Relaxed surfaces of Sr5Bi3O12 (P-1)

Miller indices refer to the conventional cell with roughly a = 6.0 Å, b = 6.1 Å, c = 8.5 Å, alpha = 89.7°, beta = 89.8°, gamma = 90.0°. A slab's termination, or an adsorbate's site, needn't be the most stable one. Unless it was free, the lattice is the bulk crystal's, which may come from another functional.

A (2-10) slab (12 Bi, 48 O and 20 Sr atoms), relaxed in r2SCAN with the first 35 atoms held:
80
Lattice="8.4892 0 0 -0.0901 13.6105 0 0 0 26.8182" pbc="T T F"
O 4.718 0.412 11.188
O 6.137 6.01 11.322
O 8.057 0.319 11.431
O 3.661 7.6 11.407
O 0.336 7.847 11.501
Sr 6.333 12.071 11.579
Sr -0.036 5.503 11.768
Bi 4.209 5.503 11.768
O 8.081 3.16 12.035
Sr 1.995 12.546 11.957
O 4.756 3.407 12.13
O 0.36 10.688 12.105
O 2.28 4.997 12.215
O 3.7 10.594 12.349
O 2.119 1.494 12.443
Sr 6.376 7.933 13.05
Bi -0.009 1.45 13.106
Bi 4.236 1.45 13.106
Sr 2.006 8.577 13.162
O 6.353 1.406 13.769
O 4.682 5.916 13.863
O 6.102 11.513 13.996
O 8.022 5.822 14.106
O 3.626 13.103 14.082
O 0.301 13.35 14.176
Sr 6.387 3.964 14.254
Sr -0.071 11.007 14.443
Bi 4.173 11.007 14.443
Sr 2.049 4.439 14.632
O 8.046 8.664 14.71
O 0.415 2.581 14.78
O 4.721 8.91 14.805
O 2.245 10.5 14.89
O 3.754 2.487 15.024
O 2.084 6.997 15.118
Sr 6.189 10.609 8.112
O 5.902 13.211 8.228
O 4.711 8.636 8.705
O 7.969 8.678 8.657
Sr 8.468 0.106 8.992
O 4.205 2.059 8.956
O 0.028 2.426 9.092
Sr 6.479 6.825 9.075
Bi 4.251 0.058 9.196
Sr 2.049 6.989 9.344
O 0.118 5.535 9.359
O 2.206 13.309 9.472
O 7.876 11.403 9.566
O 4.578 11.457 9.749
O 3.789 5.174 9.774
O 2.121 9.487 9.915
Sr 6.395 2.825 10.188
Sr 2.124 3.089 10.16
Bi 0.024 9.612 10.397
Bi 4.154 9.516 10.478
O 6.213 9.464 11.114
Bi 4.217 6.979 15.712
Sr 6.324 13.498 15.715
Bi 8.329 6.899 15.812
Sr 2.072 0.072 15.937
O 6.23 6.998 16.324
O 3.783 5.018 16.524
O 4.666 11.486 16.488
O 0.471 5.09 16.684
O 6.183 3.103 16.76
O 8.264 10.978 16.878
Bi 4.21 2.882 16.983
Sr 6.3 9.519 17.058
Sr 1.943 9.67 17.107
O 4.403 0.728 17.178
Sr 0.015 2.786 17.183
O 8.312 0.332 17.307
O 3.678 7.867 17.494
O 0.37 7.824 17.574
O 2.206 12.02 17.897
O 2.46 3.056 17.996
Sr 2.128 5.976 18.086
Bi 4.227 12.546 18.425
Bi 8.33 12.246 18.512
O 6.211 11.62 18.652

A (113) slab (15 Bi, 60 O and 25 Sr atoms), relaxed in r2SCAN with the first 40 atoms held:
100
Lattice="8.5323 0 0 3.9234 15.315 0 0 0 28.4322" pbc="T T F"
Sr 6.438 0.702 12.079
O 8.931 5.541 12.121
Sr 2.076 0.607 12.161
O 6.52 3.448 12.302
O 3.687 7.931 12.43
O 4.725 10.75 12.644
Bi 4.411 3.44 12.879
Bi 8.678 3.44 12.879
O 8.022 11.444 13.113
O 9.059 14.263 13.327
O 2.303 3.431 13.456
O 8.424 1.339 13.637
Sr 6.747 6.273 13.596
Sr 2.385 6.178 13.678
O 6.258 8.674 13.976
O 3.937 13.62 13.977
O 4.663 5.023 14.145
Bi 4.3 9.322 14.061
Sr 8.566 9.322 14.061
O 10.874 9.97 14.147
Sr 6.215 12.465 14.444
O 4.785 1.989 14.486
Sr 10.385 12.37 14.526
O 6.297 15.212 14.667
O 8.073 4.38 14.795
O 9.111 7.199 15.009
Bi 4.189 15.203 15.244
Bi 8.455 15.203 15.244
O 3.875 7.893 15.479
O 4.913 10.712 15.692
O 10.612 15.195 15.821
Sr 6.771 2.626 16.043
Sr 2.601 2.721 15.961
O 8.201 13.102 16.002
O 2.112 5.122 16.341
O 8.323 10.068 16.342
Sr 4.42 5.77 16.426
Bi 8.686 5.77 16.426
O 0.517 1.472 16.51
O 6.728 6.418 16.512
O 12.297 14.721 8.069
O 4.291 3.621 8.767
Sr 4.438 1.318 9.126
O 8.452 5.438 9.1
Sr 10.725 13.219 9.126
Sr 5.892 13.323 9.11
O 2.16 0.608 9.319
O 6.826 1.818 9.347
Bi 8.665 0.952 9.366
O 4.073 11.858 9.636
Sr 2.268 4.265 9.701
Sr 6.338 4.189 9.823
O 4.628 8.842 9.852
O 7.726 11.806 9.928
O 2.273 6.838 10.068
O 8.975 14.504 10.356
Bi 8.685 6.831 10.517
Bi 4.335 7.034 10.69
O 0.708 2.572 10.859
O 12.28 15.022 10.929
O 6.484 6.704 11
Sr 2.646 9.955 10.972
Sr 6.523 9.991 11.083
O 8.759 8.713 11.297
O 4.045 5.02 11.366
O 4.164 1.917 11.54
O 10.328 12.224 11.503
Bi 8.367 12.892 11.592
Sr 4.091 12.856 11.812
O 6.404 13.559 11.771
O 4.6 13.724 16.677
Sr 10.608 9 16.768
Sr 6.28 8.817 16.898
O 10.63 11.725 16.998
O 3.935 0.74 17.062
O 4.849 3.58 17.154
Bi 4.351 11.569 17.568
Bi 8.591 11.584 17.724
O 8.271 4.26 17.842
O 9.426 7.162 17.897
O 6.503 11.652 18.021
O 4.131 9.423 18.177
Sr 10.858 14.332 18.226
Sr 6.508 14.244 18.276
O 6.396 1.424 18.594
Bi 4.627 2.413 18.778
O 2.595 2.632 18.824
O 4.311 6.561 18.847
Sr 8.807 1.959 18.944
O 8.787 13.209 18.911
O 9.295 9.975 19.019
Sr 2.181 5.337 19.279
Sr 6.538 5.465 19.251
O 6.772 8.126 19.312
O 4.43 14.962 19.25
Bi 8.803 8.046 19.696
Bi 4.316 8.313 19.933
O 5.077 3.728 20.197
O 2.245 7.861 20.338
O 8.588 6.146 20.431

A (-121) slab (12 Bi, 48 O and 20 Sr atoms), relaxed in r2SCAN with the first 33 atoms held:
80
Lattice="10.3818 0 0 3.5008 11.4791 0 0 0 25.4937" pbc="T T F"
O 9.181 7.915 10.935
O 4.272 10.607 11.094
Sr 1.62 2.852 11.187
O 2.084 5.57 11.198
O 7.263 2.357 11.424
O 9.244 10.938 11.379
Bi 5.175 1.623 11.59
Sr 6.926 7.363 11.59
O 3.088 0.89 11.756
O 4.608 3.788 11.801
Sr 8.73 0.394 11.993
O 11.768 9.156 11.982
O 9.58 4.119 12.086
O 4.67 6.811 12.245
Sr 10.377 6.424 12.532
O 6.505 9.482 12.607
Bi 3.447 5.305 12.887
Bi 5.198 11.044 12.887
O 0.389 1.128 13.166
Sr 6.9 4.186 13.241
O 2.224 3.799 13.528
O 7.696 6.491 13.687
O 5.508 1.453 13.792
Sr 8.546 10.215 13.78
O 2.287 6.822 13.972
O 3.806 9.72 14.017
Sr 10.351 3.247 14.183
Bi 12.101 8.986 14.183
O 10.014 8.253 14.349
O 11.534 11.151 14.394
O 4.811 5.04 14.575
Sr 5.274 7.757 14.586
O 2.623 0.003 14.679
Bi 5.149 7.735 7.713
Bi 3.415 2.129 7.769
O 2.401 0.506 8.323
O 3.997 9.233 8.335
Sr 6.998 0.955 8.57
O 7.523 3.276 8.554
O 9.22 9.851 8.656
Sr 8.828 7.074 8.753
O 4.138 6.372 8.928
Sr 3.679 11.469 8.926
O 2.682 3.555 9.058
Bi 1.796 5.702 9.051
O 6.606 8.072 9.144
O 4.901 1.778 9.202
O 10.093 5.022 9.262
O 11.482 7.816 9.362
Sr 5.408 4.383 9.558
O 11.827 10.875 9.743
Sr 7.07 10.474 9.898
O 9.884 1.997 10.069
Bi 8.712 3.686 10.215
Bi 10.426 9.436 10.262
O 7.413 5.28 10.578
Sr 3.365 8.334 10.615
O 8.138 2.647 14.795
Sr 3.362 2.382 15.235
Bi 6.771 1.236 15.488
O 9.87 5.255 15.498
Bi 8.604 6.933 15.606
Sr 10.119 0.081 15.738
O 7.347 8.585 15.692
O 12.461 8.921 16.2
O 8.915 11.244 16.18
O 0.807 2.271 16.322
Sr 12.156 6.321 16.435
O 5.805 2.939 16.515
Bi 5.077 4.994 16.63
O 7.172 5.493 16.624
O 4.398 6.898 16.779
Sr 6.714 10.57 16.794
O 3.201 4.265 16.925
Sr 8.539 3.509 17.021
O 8.053 0.862 17.063
O 9.773 7.518 17.211
Sr 10.533 9.786 17.241
O 1.721 1.646 17.295
O 1.273 0.318 17.641

A (1-10) slab (9 Bi, 36 O and 15 Sr atoms), relaxed in r2SCAN with the first 20 atoms held:
60
Lattice="8.4892 0 0 -0.0544 8.537 0 0 0 26.9306" pbc="T T F"
O 2.119 0.369 11.964
O 8.081 2.079 12.1
O 4.756 2.284 12.266
O 6.137 5.009 12.315
Bi 4.236 0.12 12.58
Bi 8.481 0.12 12.58
Bi 4.209 4.388 12.58
Sr 8.453 4.388 12.58
O 2.28 3.767 12.846
O 3.661 6.493 12.894
O 0.336 6.697 13.061
O 6.298 8.407 13.196
O 0.415 0.669 14.525
Sr 6.387 2.147 14.459
Sr 6.376 6.294 14.558
O 3.754 0.504 14.727
O 4.682 4.124 14.698
O 8.022 3.959 14.9
Sr 2.006 6.871 14.867
Sr 2.049 2.48 14.966
O 8.013 6.232 7.846
Sr 8.472 0.021 7.979
O 1.995 4.287 8.031
O 6.129 0.353 8.141
Bi 4.158 4.319 8.381
Bi 8.449 4.356 8.422
Bi 4.207 0.085 8.607
O 4.26 6.553 8.597
O 0.011 2.329 8.746
O 2.211 0.002 8.821
O 6.353 4.166 8.974
O 4.068 2.129 9.059
Sr 6.435 6.388 10.133
Sr 6.43 1.993 10.207
O 0.35 4.886 10.341
Sr 1.954 2.41 10.395
O 3.692 4.574 10.496
Sr 2.049 6.632 10.502
O 8.132 8.172 10.566
O 4.757 8.286 10.637
O 2.002 4.735 16.373
O 6.173 0.867 16.542
O 7.948 6.424 16.529
O 4.742 6.674 16.486
Sr 8.48 0.2 16.798
Bi 4.237 0.244 16.876
Bi 8.333 4.439 16.896
Bi 4.204 4.545 16.88
O 3.614 2.34 17.114
O 2.237 8.136 17.056
O 0.269 2.477 17.419
O 6.272 4.165 17.602
Sr 6.363 6.631 18.678
Sr 6.579 1.796 18.788
O 4.719 0.054 18.884
Sr 2.066 3.026 18.892
O 0.32 4.866 18.92
O 3.599 4.941 18.884
Sr 1.759 6.781 18.964
O 8.005 8.334 19.151

A (-211) slab (15 Bi, 60 O and 25 Sr atoms), relaxed in r2SCAN with the first 44 atoms held:
100
Lattice="10.4357 0 0 -3.331 11.6094 0 0 0 29.5736" pbc="T T F"
O 7.567 4.251 12.051
Bi 6.997 2.137 12.236
Bi 5.332 7.942 12.236
O 6.428 0.023 12.42
Sr -0.073 2.909 12.802
O -1.017 6.628 12.932
O 5.028 6.12 13.14
Sr -1.469 9.206 13.067
O 5.282 2.608 13.242
O 0.417 0.122 13.319
Sr 3.559 4.274 13.511
O 3.755 8.872 13.508
Bi 1.893 10.079 13.511
O 0.032 11.286 13.515
O 6.7 8.427 13.703
O 1.836 5.941 13.78
O 2.09 2.429 13.883
Sr 5.256 10.952 13.955
O 8.135 1.921 14.09
Sr 7.191 5.639 14.221
O 0.69 8.525 14.602
Bi 1.786 0.607 14.787
Bi 0.121 6.411 14.787
O -0.449 4.298 14.971
Sr 3.486 7.184 15.353
O 2.542 10.902 15.483
Sr 5.421 1.871 15.618
O -1.849 10.394 15.691
O -1.594 6.882 15.793
O 3.976 4.396 15.87
O 0.209 1.537 16.059
Bi 8.783 2.744 16.062
O 6.922 3.951 16.066
Sr 7.118 8.549 16.062
O 3.155 1.092 16.254
O 5.395 10.215 16.331
O 5.649 6.703 16.433
Sr 1.711 3.617 16.506
O 1.258 6.195 16.641
Sr 0.314 9.914 16.772
O 7.58 1.19 17.153
Bi 5.345 4.881 17.338
Bi 3.68 10.686 17.338
O 3.11 8.572 17.522
O 0.425 3.557 8.084
Sr -0.231 5.86 8.142
Sr 3.589 7.294 8.385
Bi 5.524 1.491 8.543
O 7.48 0.715 8.714
O 3.79 3.177 8.672
O 2.175 8.975 8.762
O 2.015 5.748 8.905
O 8.08 5.073 9.159
Sr 8.906 2.722 9.283
Bi 1.976 3.672 9.453
O 4.586 0.019 9.709
Bi 0.296 9.572 9.761
O -0.516 7.372 10.074
Sr 3.529 10.483 10.254
O 5.934 2.48 10.418
O 1.237 2.006 10.489
Sr 5.385 4.888 10.608
O 4.149 7.296 10.631
O -0.068 4.623 10.897
Sr -3.247 11.503 10.867
Bi 8.702 5.864 11.002
O -1.144 10.51 10.988
O 6.932 6.931 11.115
O 2.963 4.266 11.201
Sr 1.707 6.596 11.35
O 8.759 1.536 11.402
O 5.589 9.809 11.421
Sr 3.45 1.271 11.573
O 1.412 9.203 11.591
O 9.299 3.778 18.022
O 5.115 2.935 18.082
Sr -1.611 6.214 18.224
Sr 6.885 11.496 18.197
O 1.916 11.219 18.333
O 3.734 5.867 18.417
Bi 1.961 6.923 18.501
O 0.2 8.249 18.52
O 7.532 8.766 18.553
Sr 3.496 1.294 18.665
O 1.705 2.755 18.818
O 6.611 5.334 18.88
Sr 5.283 7.79 19.037
Sr 7.275 2.73 19.117
O -1.198 10.939 19.068
O 4.616 10.336 19.165
O 0.632 5.545 19.343
Bi 0.096 3.398 19.784
O 9.438 1.686 19.87
Bi -1.259 9.067 19.871
Sr 2.297 9.901 20.328
O 2.553 7.571 20.366
O -1.71 7.234 20.617
O 0.164 9.339 21.321
Sr 0.409 6.614 21.547
O -0.075 4.198 21.603

A (111) slab (9 Bi, 36 O and 15 Sr atoms), relaxed in r2SCAN with the first 22 atoms held:
60
Lattice="8.5323 0 0 4.1632 9.4771 0 0 0 26.7475" pbc="T T F"
Sr 2.584 2.809 11.403
Sr 6.754 2.768 11.522
O 6.52 9.193 11.692
O 4.16 7.469 11.889
O 4.947 4.317 12.166
O 8.245 5.152 12.226
Bi 4.411 9.473 12.196
Bi 8.678 9.473 12.196
O 9.032 2.001 12.503
O 6.672 0.277 12.7
Sr 6.438 6.702 12.87
Sr 10.608 6.66 12.988
O 3.91 1.767 13.388
O 2.564 4.391 13.858
O 8.424 8.031 13.901
Bi 4.523 3.786 14.107
Sr 8.789 3.786 14.107
O 4.785 9.018 14.312
O 6.481 3.182 14.356
O 5.136 5.805 14.826
Sr 6.97 0.912 15.226
Sr 2.608 0.871 15.344
Sr 2.723 5.421 7.502
O 8.252 9.307 8.013
O 6.381 1.541 8.262
O 3.95 7.161 8.338
O 4.219 3.755 8.394
O 9.299 6.313 8.401
Bi 8.539 1.984 8.544
Bi 4.313 1.74 8.581
Sr 10.557 8.513 9.009
O 2.232 1.735 9.085
Sr 6.138 8.489 9.119
O 8.224 3.605 9.762
O 8.344 0.477 10.063
Sr 4.507 5.626 10.159
O 6.776 6.391 10.183
Bi 8.707 5.69 10.257
O 4.726 1.516 10.646
O 10.684 5.199 10.678
O 9.299 7.805 11.054
O 10.932 7.289 15.575
O 9.308 2.373 15.945
O 8.58 5.603 15.915
Bi 4.497 7.527 15.931
O 4.876 0.232 16.048
O 4.174 3.262 16.135
Bi 8.737 7.66 16.077
O 6.592 7.956 16.199
Sr 6.406 4.505 16.754
Sr 2.332 4.797 16.855
O 4.188 9.253 17.264
O 4.677 6.28 17.603
O 6.918 2.166 17.771
Bi 8.999 1.891 17.886
O 8.587 7.956 18.141
Sr 4.797 1.045 18.21
O 2.335 1.004 18.357
O 9.462 3.714 18.574
Sr 6.185 8.101 18.587

A (1-20) slab (12 Bi, 48 O and 20 Sr atoms), relaxed in r2SCAN with the first 33 atoms held:
80
Lattice="8.4892 0 0 -0.0731 13.3833 0 0 0 26.0966" pbc="T T F"
O 0.377 9.238 11.132
O 2.101 4.479 11.33
O 3.717 9.018 11.271
O 3.697 1.895 11.442
Sr 6.35 10.661 11.54
O 0.372 2.035 11.665
Bi 4.217 4.046 11.834
Bi 8.462 4.046 11.834
O 8.063 6.057 12.003
Sr 2.012 10.815 12.128
O 4.738 6.197 12.226
O 6.334 3.613 12.338
O 4.645 12.458 12.397
O 7.984 12.237 12.536
Sr 6.412 1.176 12.956
O 6.119 8.765 13.14
O 2.262 7.419 13.248
Bi 4.19 8.092 13.194
Sr 8.435 8.092 13.194
Sr 2.042 1.625 13.432
O 0.396 3.947 13.852
O 3.735 3.726 13.991
O 2.046 12.571 14.05
O 3.643 9.987 14.162
Sr 6.369 5.369 14.261
O 0.318 10.127 14.385
Bi 4.163 12.138 14.554
Bi 8.408 12.138 14.554
O 8.081 0.765 14.723
Sr 2.03 5.523 14.848
O 4.756 0.906 14.947
O 4.664 7.166 15.117
O 6.28 11.705 15.058
Bi 4.11 5.843 7.319
O 6.018 4.985 7.695
Sr 0.07 5.277 7.689
O 2.434 4.708 7.792
Sr 1.88 12.538 8.102
O 0.611 1.121 8.373
O 3.84 0.919 8.607
O 2.037 9.774 8.599
O 0.205 7.317 8.807
Sr 6.229 2.665 8.93
O 4.037 7.076 9.021
O 8.192 11.353 8.953
Bi 0.024 9.359 9.151
Bi 4.217 9.401 9.156
Sr 2.162 2.716 9.315
O 6.441 8.938 9.59
O 8.087 4.196 9.754
O 4.699 11.481 9.784
O 4.712 4.292 9.917
Sr 6.312 6.382 10.106
Bi 4.232 0.031 10.413
Sr 8.394 0.026 10.355
O 6.143 0.762 10.517
Sr 2.062 6.876 10.608
O 2.205 12.761 10.586
O 8.122 6.707 15.239
O 6.18 3.465 15.821
Sr 6.259 9.365 15.818
O 2.3 2.195 15.907
Bi 4.256 2.774 15.949
Sr 0.029 2.903 15.963
Sr 1.978 9.8 16.347
O 3.611 11.916 16.504
O 0.26 12 16.603
O 3.653 4.807 16.724
Sr 6.45 0.152 16.922
O 2.01 7.147 16.871
Bi 4.165 6.818 17.115
Bi 8.306 6.777 17.25
Sr 1.813 0.323 17.375
O 4.311 8.806 17.412
O 8.135 8.753 17.437
O 0.091 4.843 17.688
O 6.134 6.209 17.686
O 4.722 1.923 17.753
O 8.028 1.634 17.897
Sr 6.521 3.553 18.361

A (12-1) slab (12 Bi, 48 O and 20 Sr atoms), relaxed in r2SCAN with the first 30 atoms held:
80
Lattice="10.3818 0 0 -3.5632 11.5091 0 0 0 25.7911" pbc="T T F"
O 6.079 5.973 10.998
O 3.036 0.851 11.112
O 4.595 9.071 11.089
Sr -0.081 9.497 11.314
O 1.107 5.859 11.42
O 6.544 2.953 11.464
O 8.298 0.428 11.676
Sr 1.805 3.382 11.809
Bi 5.153 4.546 12.169
Bi 3.371 10.301 12.169
Sr 8.501 5.711 12.529
O 2.008 8.665 12.661
O 9.199 3.234 12.918
O 3.762 6.14 12.873
Sr 6.824 11.105 13.023
O 5.711 0.022 13.248
O 7.27 8.242 13.226
O 4.227 3.12 13.339
Sr 3.456 0.852 13.462
Bi 1.674 6.607 13.462
O -0.878 10.093 13.585
O 1.201 1.682 13.676
O 6.461 4.972 13.698
Sr 6.907 2.108 13.901
O 4.532 9.979 14.006
O -0.413 7.074 14.051
O 1.341 4.549 14.263
Sr 5.229 7.502 14.395
Bi -0.022 2.912 14.755
Bi -1.804 8.667 14.755
O 5.335 3.092 8.017
Sr 3.339 4.129 8.043
O 0.231 0.244 8.14
Sr -0.072 2.639 8.143
O 4.84 6.135 8.168
O 0.916 5.006 8.269
O 3.784 9.092 8.353
Bi 1.828 9.637 8.389
O 5.804 7.008 8.561
O 2.296 2.144 8.65
Sr 6.734 4.606 8.978
O -0.283 10.561 8.969
O 8.016 1.973 9.093
Sr 5.103 10.914 9.256
O 1.304 7.851 9.42
Bi 1.761 0.32 9.51
Bi 0.054 6.149 9.699
Sr 4.964 1.582 9.805
O -1.37 4.512 10.179
Sr 3.61 7.052 10.221
O 2.234 10.664 10.335
O 3.879 4.181 10.548
O 0.201 2.025 10.553
O -1.313 7.36 10.57
Sr 6.845 8.208 10.689
O -2.807 10.46 10.724
Bi 8.624 2.45 10.98
Sr 1.547 9.76 15.042
O 8.923 1.226 15.106
O 7.124 10.24 15.326
O 2.145 7.419 15.481
O 9.091 4.138 15.85
Sr 3.068 3.745 15.875
O 7.843 7.107 15.892
Bi 5.112 10.653 16.017
O 3.901 1.2 16.144
Sr 6.788 5.019 16.084
O 4.543 5.731 16.256
O -0.554 9.288 16.305
O 3.033 11.299 16.328
Sr -0.089 6.306 16.379
O 0.925 2.383 16.525
O 4.632 8.765 16.52
Sr 1.667 0.016 16.798
O 6.551 2.711 16.897
Bi 3.231 6.916 17.296
Bi 5.457 1.083 17.484
Sr 8.976 2.242 17.482
O 1.876 5.346 17.453
O 5.989 11.486 17.673

A (21-1) slab (15 Bi, 60 O and 25 Sr atoms), relaxed in r2SCAN with the first 31 atoms held:
100
Lattice="10.4936 0 0 3.3165 11.5576 0 0 0 27.5661" pbc="T T F"
O 10.595 7.299 11.743
O 4.918 4.901 11.88
Sr 3.306 2.15 11.978
O 10.744 10.496 12.025
O 6.072 11.305 12.051
Sr 5.409 7.571 12.221
Bi 7.062 0.948 12.805
O 9.397 4.776 12.796
Bi 8.721 6.727 12.805
O 8.045 8.677 12.814
Sr 12.033 5.883 13.389
O 0.876 2.148 13.559
O 6.697 2.957 13.585
Sr 3.642 11.303 13.632
O 12.524 8.552 13.731
O 6.846 6.154 13.867
O 5.648 0.123 14.027
Bi 5.272 4.605 14.079
O 4.897 9.086 14.131
Sr 6.931 10.383 14.079
O 3.699 3.055 14.292
O 8.515 0.657 14.428
Sr 10.219 9.463 14.526
O 3.848 6.252 14.573
O 9.669 7.061 14.599
Sr 9.006 3.327 14.77
O 2.5 0.532 15.345
Bi 1.824 2.483 15.353
O 11.642 4.433 15.362
Bi 3.482 8.262 15.353
Sr 5.136 1.639 15.937
O 9.795 2.194 7.264
O 8.584 5.682 7.474
Bi 8.735 3.745 7.918
Bi 10.43 9.61 7.858
Sr 1.584 2.949 8.458
O 4.012 10.659 8.549
O 2.113 5.453 8.705
O 9.027 8.538 8.845
O 7.11 3.128 8.916
Sr 7.069 7.161 8.851
Sr 3.677 8.27 8.871
O 10.181 11.317 8.958
Bi 5.292 1.541 9.054
O 4.971 6.177 9.245
O 11.848 8.881 9.223
O 3.735 0.055 9.295
O 9.995 4.037 9.462
Sr 10.496 6.449 9.477
Sr 9.252 0.354 9.596
O 3.821 3.152 9.602
O 5.867 8.972 10.113
O 1.123 1.389 10.243
Bi 3.484 5.178 10.22
Bi 5.226 10.983 10.169
Sr 8.465 10.062 10.789
O 7.811 6.379 10.957
O 3.072 7.228 11.125
O 5.629 1.397 11.171
Sr 7.174 4.005 11.234
O 3.253 10.336 11.3
O 2.079 4.389 11.505
O 8.516 1.766 11.632
Sr 10.545 3.089 11.596
Bi 12.187 8.868 11.607
O 3.094 10.323 16.026
Sr 7.403 7.161 16.114
O 8.095 9.528 16.071
O 5.589 4.317 16.151
O 10.433 1.824 16.304
Bi 8.849 0.371 16.497
O 8.486 4.882 16.585
O 12.598 7.498 16.622
Sr 10.597 6.154 16.675
O 5.036 7.685 16.711
O 10.667 10.51 16.738
O 7.523 2.031 16.848
O 2.767 2.803 17.175
Sr 3.317 5.212 17.175
Bi 7.061 4.107 17.826
Sr 4.936 11.061 17.868
O 9.51 7.877 18.012
Bi 8.693 9.813 18.026
O 4.758 0.254 18.124
O 9.319 0.227 18.471
O 6.884 6.19 18.47
Sr 12.049 9.17 18.518
Sr 10.576 2.812 18.627
O 5.57 3.042 18.66
O 11.076 5.162 18.766
Bi 5.238 7.669 18.793
O 6.742 9.161 18.777
O 3.922 9.173 19.086
Sr 7.087 1.038 19.217
Sr 3.581 2.041 19.319
O 4.071 6.142 19.284
O 8.334 3.661 19.381
O 1.545 1.212 19.523
O 9.975 10.217 19.582
Sr 9.142 6.071 19.654

A (10-1) slab (9 Bi, 36 O and 15 Sr atoms), relaxed in r2SCAN with the first 25 atoms held:
60
Lattice="6.1191 0 0 0.0529 10.3817 0 0 0 29.8886" pbc="T T F"
O 3.327 6.527 12.459
O 5.849 1.171 12.565
Sr 3.365 1.787 13.005
O 1.992 3.835 13.005
Sr 5.84 6.877 13.045
O 1.315 8.958 13.062
O 4.42 9.176 13.472
O 4.811 4.202 13.601
Bi 3.065 5.137 14.182
Bi 6.151 10.328 14.182
O 1.318 6.072 14.762
O 1.709 1.098 14.891
O 4.814 1.317 15.302
Sr 0.289 3.397 15.318
O 4.137 6.44 15.358
Sr 2.764 8.487 15.359
O 0.281 9.104 15.799
O 2.802 3.748 15.905
Bi 3.04 1.659 16.614
Sr 6.126 6.85 16.614
O 3.331 9.952 17.324
O 5.852 4.596 17.43
Sr 3.369 5.212 17.87
O 1.995 7.26 17.87
Sr 5.843 10.302 17.91
Sr 5.885 3.734 8.207
Sr 3.182 8.066 8.213
O 5.783 8.437 8.152
O 1.392 5.787 8.342
O 2.241 0.028 8.369
O 4.873 1.505 8.396
O 4.458 5.76 8.709
Bi 3.121 1.505 9.425
Bi 6.095 6.852 9.362
O 1.427 2.703 9.592
Sr 0.254 10.253 9.78
O 1.754 8.022 10.253
Sr 2.762 5.069 10.423
O 4.667 8.328 10.553
O 4.017 2.913 10.654
O 0.229 5.647 10.997
O 2.778 0.274 11.174
Sr 0.044 3.352 11.702
Bi 3.042 8.613 11.81
O 1.175 2.007 17.801
O 4.329 2.25 18.334
O 4.863 7.679 18.452
Bi 6.073 3.344 19.024
Bi 3.11 8.462 19.208
O 1.768 4.415 19.703
O 1.332 9.422 19.743
Sr 2.492 1.286 19.864
Sr 0.422 6.887 20.002
O 4.861 4.791 20.096
O 4.245 9.895 20.255
O 0.311 2.063 20.554
O 2.852 6.968 20.661
Bi 3.159 4.572 21.345
O 3.493 2.506 21.716
Sr 5.122 0.831 21.865
